Relaxed surfaces of Ru11Ni11Al20Te2 (P-4m2)

Miller indices refer to the conventional cell with roughly a = 4.1 Å, c = 36.4 Å. A slab's termination, or an adsorbate's site, needn't be the most stable one. Unless it was free, the lattice is the bulk crystal's, which may come from another functional.

A (001) slab (20 Al, 11 Ni, 11 Ru and 2 Te atoms), relaxed in r2SCAN:
44
Lattice="4.0522 0 0 0 4.0522 0 0 0 48.0071" pbc="T T F"
Te 2.026 0 7.211
Ni 2.026 2.026 8.847
Ru 0 0 8.88
Al 0 2.026 10.318
Al 2.026 0 10.406
Ru 0 0 11.911
Ni 2.026 2.026 11.892
Al 2.026 0 13.409
Al 0 2.026 13.401
Ru 0 0 14.93
Ni 2.026 2.026 14.924
Al 2.026 0 16.435
Al 0 2.026 16.435
Ru 0 0 17.953
Ni 2.026 2.026 17.953
Al 2.026 0 19.464
Al 0 2.026 19.464
Ru 0 0 20.979
Ni 2.026 2.026 20.977
Al 2.026 0 22.491
Al 0 2.026 22.491
Ru 0 0 24.004
Ni 2.026 2.026 24.004
Al 2.026 0 25.516
Al 0 2.026 25.516
Ru 0 0 27.028
Ni 2.026 2.026 27.03
Al 2.026 0 28.543
Al 0 2.026 28.543
Ru 0 0 30.054
Ni 2.026 2.026 30.054
Al 2.026 0 31.572
Al 0 2.026 31.572
Ru 0 0 33.078
Ni 2.026 2.026 33.083
Al 2.026 0 34.606
Al 0 2.026 34.598
Ru 0 0 36.096
Ni 2.026 2.026 36.115
Al 0 2.026 37.601
Al 2.026 0 37.689
Ru 0 0 39.127
Ni 2.026 2.026 39.16
Te 0 2.026 40.797

A (001) slab with H added as an adsorbate (40 Al, 1 H, 22 Ni, 22 Ru and 4 Te atoms), relaxed in r2SCAN with the first 78 atoms held:
89
Lattice="4.0522 4.0522 0 -4.0522 4.0522 0 0 0 48.0071" pbc="T T F"
Te -2.026 4.052 5.961
Te 2.026 4.052 5.961
Ru 0 0 7.63
Ni -2.026 2.026 7.597
Ni 2.026 2.026 7.597
Ru 0 4.052 7.63
Al 0 2.026 9.068
Al 0 6.078 9.068
Al -2.026 4.052 9.156
Al 2.026 4.052 9.156
Ni -2.026 2.026 10.642
Ni 2.026 2.026 10.642
Ru 0 0 10.661
Ru 0 4.052 10.661
Al 0 2.026 12.151
Al -2.026 4.052 12.159
Al 2.026 4.052 12.159
Al 0 6.078 12.151
Ru 0 0 13.68
Ni -2.026 2.026 13.674
Ni 2.026 2.026 13.674
Ru 0 4.052 13.68
Al 0 2.026 15.185
Al -2.026 4.052 15.185
Al 2.026 4.052 15.185
Al 0 6.078 15.185
Ru 0 0 16.703
Ni -2.026 2.026 16.703
Ni 2.026 2.026 16.703
Ru 0 4.052 16.703
Al 0 2.026 18.214
Al -2.026 4.052 18.214
Al 2.026 4.052 18.214
Al 0 6.078 18.214
Ru 0 0 19.729
Ni -2.026 2.026 19.727
Ni 2.026 2.026 19.727
Ru 0 4.052 19.729
Al 0 2.026 21.241
Al -2.026 4.052 21.241
Al 2.026 4.052 21.241
Al 0 6.078 21.241
Ru 0 0 22.754
Ni -2.026 2.026 22.754
Ni 2.026 2.026 22.754
Ru 0 4.052 22.754
Al 0 2.026 24.266
Al -2.026 4.052 24.266
Al 2.026 4.052 24.266
Al 0 6.078 24.266
Ru 0 0 25.778
Ni -2.026 2.026 25.78
Ni 2.026 2.026 25.78
Ru 0 4.052 25.778
Al 0 2.026 27.293
Al -2.026 4.052 27.293
Al 2.026 4.052 27.293
Al 0 6.078 27.293
Ru 0 0 28.804
Ni -2.026 2.026 28.804
Ni 2.026 2.026 28.804
Ru 0 4.052 28.804
Al 0 2.026 30.322
Al -2.026 4.052 30.322
Al 2.026 4.052 30.322
Al 0 6.078 30.322
Ru 0 0 31.828
Ni -2.026 2.026 31.833
Ni 2.026 2.026 31.833
Ru 0 4.052 31.828
Al 0 2.026 33.348
Al 0 6.078 33.348
Al -2.026 4.052 33.356
Al 2.026 4.052 33.356
Ru 0 0 34.846
Ru 0 4.052 34.846
Ni -2.026 2.026 34.865
Ni 2.026 2.026 34.865
Al -0.005 2.022 36.36
Al -2.019 4.066 36.358
Al 2.022 4.056 36.434
Al -0.002 6.076 36.358
Ni 2.023 2.045 37.91
Ru -4.002 4.043 37.911
Ru -0.022 4.047 37.879
Ni -2.022 2.03 37.985
H -2.279 3.683 38.251
Te 0.058 2.032 39.609
Te -0.087 6.033 39.614

A (001) slab with H added as an adsorbate (40 Al, 1 H, 22 Ni, 22 Ru and 4 Te atoms), relaxed in r2SCAN with the first 78 atoms held:
89
Lattice="4.0522 4.0522 0 -4.0522 4.0522 0 0 0 48.0071" pbc="T T F"
Te -2.026 4.052 5.961
Te 2.026 4.052 5.961
Ru 0 0 7.63
Ni -2.026 2.026 7.597
Ni 2.026 2.026 7.597
Ru 0 4.052 7.63
Al 0 2.026 9.068
Al 0 6.078 9.068
Al -2.026 4.052 9.156
Al 2.026 4.052 9.156
Ni -2.026 2.026 10.642
Ni 2.026 2.026 10.642
Ru 0 0 10.661
Ru 0 4.052 10.661
Al 0 2.026 12.151
Al -2.026 4.052 12.159
Al 2.026 4.052 12.159
Al 0 6.078 12.151
Ru 0 0 13.68
Ni -2.026 2.026 13.674
Ni 2.026 2.026 13.674
Ru 0 4.052 13.68
Al 0 2.026 15.185
Al -2.026 4.052 15.185
Al 2.026 4.052 15.185
Al 0 6.078 15.185
Ru 0 0 16.703
Ni -2.026 2.026 16.703
Ni 2.026 2.026 16.703
Ru 0 4.052 16.703
Al 0 2.026 18.214
Al -2.026 4.052 18.214
Al 2.026 4.052 18.214
Al 0 6.078 18.214
Ru 0 0 19.729
Ni -2.026 2.026 19.727
Ni 2.026 2.026 19.727
Ru 0 4.052 19.729
Al 0 2.026 21.241
Al -2.026 4.052 21.241
Al 2.026 4.052 21.241
Al 0 6.078 21.241
Ru 0 0 22.754
Ni -2.026 2.026 22.754
Ni 2.026 2.026 22.754
Ru 0 4.052 22.754
Al 0 2.026 24.266
Al -2.026 4.052 24.266
Al 2.026 4.052 24.266
Al 0 6.078 24.266
Ru 0 0 25.778
Ni -2.026 2.026 25.78
Ni 2.026 2.026 25.78
Ru 0 4.052 25.778
Al 0 2.026 27.293
Al -2.026 4.052 27.293
Al 2.026 4.052 27.293
Al 0 6.078 27.293
Ru 0 0 28.804
Ni -2.026 2.026 28.804
Ni 2.026 2.026 28.804
Ru 0 4.052 28.804
Al 0 2.026 30.322
Al -2.026 4.052 30.322
Al 2.026 4.052 30.322
Al 0 6.078 30.322
Ru 0 0 31.828
Ni -2.026 2.026 31.833
Ni 2.026 2.026 31.833
Ru 0 4.052 31.828
Al 0 2.026 33.348
Al 0 6.078 33.348
Al -2.026 4.052 33.356
Al 2.026 4.052 33.356
Ru 0 0 34.846
Ru 0 4.052 34.846
Ni -2.026 2.026 34.865
Ni 2.026 2.026 34.865
Al -2.026 4.037 36.336
Al 0.002 2.03 36.362
Al -0.002 6.082 36.362
Al 2.026 4.048 36.451
Ru -3.988 4.061 37.898
Ru -0.064 4.061 37.898
Ni 2.026 6.054 37.916
Ni 2.026 2.026 37.991
H -2.026 4.402 38.215
Te -0.07 2.045 39.614
Te 0.07 6.097 39.614

A (001) slab with H added as an adsorbate (40 Al, 1 H, 22 Ni, 22 Ru and 4 Te atoms), relaxed in r2SCAN with the first 78 atoms held:
89
Lattice="4.0522 4.0522 0 -4.0522 4.0522 0 0 0 48.0071" pbc="T T F"
Te -2.026 4.052 5.961
Te 2.026 4.052 5.961
Ru 0 0 7.63
Ni -2.026 2.026 7.597
Ni 2.026 2.026 7.597
Ru 0 4.052 7.63
Al 0 2.026 9.068
Al 0 6.078 9.068
Al -2.026 4.052 9.156
Al 2.026 4.052 9.156
Ni -2.026 2.026 10.642
Ni 2.026 2.026 10.642
Ru 0 0 10.661
Ru 0 4.052 10.661
Al 0 2.026 12.151
Al -2.026 4.052 12.159
Al 2.026 4.052 12.159
Al 0 6.078 12.151
Ru 0 0 13.68
Ni -2.026 2.026 13.674
Ni 2.026 2.026 13.674
Ru 0 4.052 13.68
Al 0 2.026 15.185
Al -2.026 4.052 15.185
Al 2.026 4.052 15.185
Al 0 6.078 15.185
Ru 0 0 16.703
Ni -2.026 2.026 16.703
Ni 2.026 2.026 16.703
Ru 0 4.052 16.703
Al 0 2.026 18.214
Al -2.026 4.052 18.214
Al 2.026 4.052 18.214
Al 0 6.078 18.214
Ru 0 0 19.729
Ni -2.026 2.026 19.727
Ni 2.026 2.026 19.727
Ru 0 4.052 19.729
Al 0 2.026 21.241
Al -2.026 4.052 21.241
Al 2.026 4.052 21.241
Al 0 6.078 21.241
Ru 0 0 22.754
Ni -2.026 2.026 22.754
Ni 2.026 2.026 22.754
Ru 0 4.052 22.754
Al 0 2.026 24.266
Al -2.026 4.052 24.266
Al 2.026 4.052 24.266
Al 0 6.078 24.266
Ru 0 0 25.778
Ni -2.026 2.026 25.78
Ni 2.026 2.026 25.78
Ru 0 4.052 25.778
Al 0 2.026 27.293
Al -2.026 4.052 27.293
Al 2.026 4.052 27.293
Al 0 6.078 27.293
Ru 0 0 28.804
Ni -2.026 2.026 28.804
Ni 2.026 2.026 28.804
Ru 0 4.052 28.804
Al 0 2.026 30.322
Al -2.026 4.052 30.322
Al 2.026 4.052 30.322
Al 0 6.078 30.322
Ru 0 0 31.828
Ni -2.026 2.026 31.833
Ni 2.026 2.026 31.833
Ru 0 4.052 31.828
Al 0 2.026 33.348
Al 0 6.078 33.348
Al -2.026 4.052 33.356
Al 2.026 4.052 33.356
Ru 0 0 34.846
Ru 0 4.052 34.846
Ni -2.026 2.026 34.865
Ni 2.026 2.026 34.865
Al -2.019 4.052 36.344
Al -0.003 2.025 36.361
Al 2.021 4.052 36.438
Al -0.003 6.08 36.361
Ru -3.994 4.052 37.915
Ru -0.026 4.052 37.881
Ni -2.025 2.033 37.95
Ni -2.025 6.072 37.95
H -2.25 4.052 38.228
Te -0.007 2.051 39.615
Te -0.007 6.053 39.615

A (001) slab with O2H added as an adsorbate (40 Al, 1 H, 22 Ni, 2 O, 22 Ru and 4 Te atoms), relaxed in r2SCAN with the first 78 atoms held:
91
Lattice="4.0522 4.0522 0 -4.0522 4.0522 0 0 0 48.0071" pbc="T T F"
Te -2.026 4.052 5.961
Te 2.026 4.052 5.961
Ru 0 0 7.63
Ni -2.026 2.026 7.597
Ni 2.026 2.026 7.597
Ru 0 4.052 7.63
Al 0 2.026 9.068
Al 0 6.078 9.068
Al -2.026 4.052 9.156
Al 2.026 4.052 9.156
Ni -2.026 2.026 10.642
Ni 2.026 2.026 10.642
Ru 0 0 10.661
Ru 0 4.052 10.661
Al 0 2.026 12.151
Al -2.026 4.052 12.159
Al 2.026 4.052 12.159
Al 0 6.078 12.151
Ru 0 0 13.68
Ni -2.026 2.026 13.674
Ni 2.026 2.026 13.674
Ru 0 4.052 13.68
Al 0 2.026 15.185
Al -2.026 4.052 15.185
Al 2.026 4.052 15.185
Al 0 6.078 15.185
Ru 0 0 16.703
Ni -2.026 2.026 16.703
Ni 2.026 2.026 16.703
Ru 0 4.052 16.703
Al 0 2.026 18.214
Al -2.026 4.052 18.214
Al 2.026 4.052 18.214
Al 0 6.078 18.214
Ru 0 0 19.729
Ni -2.026 2.026 19.727
Ni 2.026 2.026 19.727
Ru 0 4.052 19.729
Al 0 2.026 21.241
Al -2.026 4.052 21.241
Al 2.026 4.052 21.241
Al 0 6.078 21.241
Ru 0 0 22.754
Ni -2.026 2.026 22.754
Ni 2.026 2.026 22.754
Ru 0 4.052 22.754
Al 0 2.026 24.266
Al -2.026 4.052 24.266
Al 2.026 4.052 24.266
Al 0 6.078 24.266
Ru 0 0 25.778
Ni -2.026 2.026 25.78
Ni 2.026 2.026 25.78
Ru 0 4.052 25.778
Al 0 2.026 27.293
Al -2.026 4.052 27.293
Al 2.026 4.052 27.293
Al 0 6.078 27.293
Ru 0 0 28.804
Ni -2.026 2.026 28.804
Ni 2.026 2.026 28.804
Ru 0 4.052 28.804
Al 0 2.026 30.322
Al -2.026 4.052 30.322
Al 2.026 4.052 30.322
Al 0 6.078 30.322
Ru 0 0 31.828
Ni -2.026 2.026 31.833
Ni 2.026 2.026 31.833
Ru 0 4.052 31.828
Al 0 2.026 33.348
Al 0 6.078 33.348
Al -2.026 4.052 33.356
Al 2.026 4.052 33.356
Ru 0 0 34.846
Ru 0 4.052 34.846
Ni -2.026 2.026 34.865
Ni 2.026 2.026 34.865
Al -0.003 2.027 36.318
Al -2.026 4.051 36.424
Al 2.026 4.053 36.422
Al 0.001 6.078 36.35
Ru -0.003 0.036 37.883
Ni -1.991 2.025 37.894
Ni 1.987 2.025 37.894
Ru 0 4.014 37.881
Te -0.028 6.082 39.386
Te 0.008 2.02 39.599
O -0.321 6.116 41.469
O 3.107 3.299 41.834
H 2.186 3.02 41.957
